Relaxed structures: Pnma PtSi(101) on P63/mmc Mg(0001)

4 cells of PtSi(101) on 14 of Mg(0001), with [10-1] along [5-4-10]; the film is strained by +1.8% and −0.2% in the plane and −0.4% along its normal. The learned potential PET-MAD placed the film on the substrate, for up to three pairs of terminations. DFT then relaxed up to 6 Å on each side of the interface, with the rest of the substrate held and the rest of the film rigid, and the same atoms of each slab alone.

The strained slab of Pnma PtSi(101) alone (48 Pt and 48 Si atoms), relaxed in r2SCAN+rVV10:
96
Lattice="-1.5709 8.1625 0 -14.1379 -2.7208 0 0 0 24" pbc="T T F"
Si -11.717 -2.158 6.767
Si -8.183 -1.476 6.768
Pt -13.781 -0.957 6.838
Si -4.648 -0.798 6.767
Pt -10.249 -0.277 6.838
Si -1.114 -0.116 6.768
Pt -6.711 0.404 6.838
Pt -3.18 1.083 6.838
Pt -12.824 3.602 6.942
Pt -9.29 4.283 6.942
Pt -5.755 4.963 6.941
Pt -2.221 5.643 6.941
Si -12.368 1.234 7.403
Si -8.834 1.914 7.402
Si -5.299 2.594 7.402
Si -1.765 3.274 7.402
Si -14.518 2.881 8.333
Si -10.983 3.562 8.333
Si -7.449 4.242 8.333
Si -3.914 4.922 8.334
Si -13.62 -1.787 9.002
Si -10.085 -1.107 9.002
Si -6.55 -0.427 9.002
Si -3.016 0.253 9.001
Pt -14.08 0.608 9.243
Pt -10.545 1.288 9.243
Pt -7.011 1.969 9.243
Pt -3.476 2.649 9.243
Pt -13.124 5.161 9.266
Pt -9.589 5.841 9.266
Pt -6.055 6.521 9.266
Pt -2.52 7.201 9.266
Pt -11.998 -0.685 10.83
Pt -8.463 -0.004 10.83
Pt -4.929 0.676 10.83
Pt -1.394 1.356 10.83
Pt -14.544 3.021 10.757
Pt -11.01 3.702 10.757
Pt -7.475 4.382 10.757
Pt -3.941 5.062 10.757
Si -12.459 1.709 10.923
Si -8.925 2.389 10.923
Si -5.39 3.069 10.923
Si -1.856 3.749 10.924
Si -13.11 5.071 11.611
Si -9.575 5.751 11.611
Si -6.041 6.431 11.611
Si -2.506 7.111 11.611
Si -13.699 -1.368 12.387
Si -10.164 -0.687 12.387
Si -6.63 -0.007 12.387
Si -3.095 0.673 12.387
Si -14.354 2.028 13.087
Si -10.819 2.708 13.087
Si -7.285 3.389 13.087
Si -3.75 4.069 13.087
Pt -14.822 4.424 13.201
Pt -11.288 5.104 13.201
Pt -7.753 5.784 13.201
Pt -4.219 6.464 13.201
Pt -12.27 0.729 13.262
Pt -8.735 1.409 13.262
Pt -5.201 2.089 13.262
Pt -1.666 2.769 13.262
Pt -13.69 -1.392 14.746
Pt -10.155 -0.712 14.746
Pt -6.621 -0.032 14.746
Pt -3.086 0.649 14.746
Pt -12.736 3.104 14.785
Pt -9.201 3.784 14.785
Pt -5.667 4.465 14.785
Pt -2.132 5.145 14.785
Si -13.192 5.539 15.009
Si -9.658 6.219 15.009
Si -6.123 6.899 15.009
Si -2.589 7.58 15.009
Si -12.292 0.82 15.695
Si -8.757 1.501 15.695
Si -5.223 2.181 15.695
Si -1.688 2.861 15.695
Si -14.455 2.533 16.618
Si -10.92 3.214 16.618
Si -7.386 3.894 16.618
Si -3.851 4.574 16.618
Pt -14.001 0.171 17.119
Pt -10.466 0.851 17.119
Pt -6.931 1.531 17.119
Pt -3.397 2.211 17.119
Si -13.536 -2.244 17.232
Si -10.002 -1.563 17.232
Si -6.467 -0.883 17.232
Si -2.933 -0.203 17.232
Pt -13.041 4.681 17.15
Pt -9.507 5.361 17.15
Pt -5.972 6.041 17.15
Pt -2.438 6.721 17.15
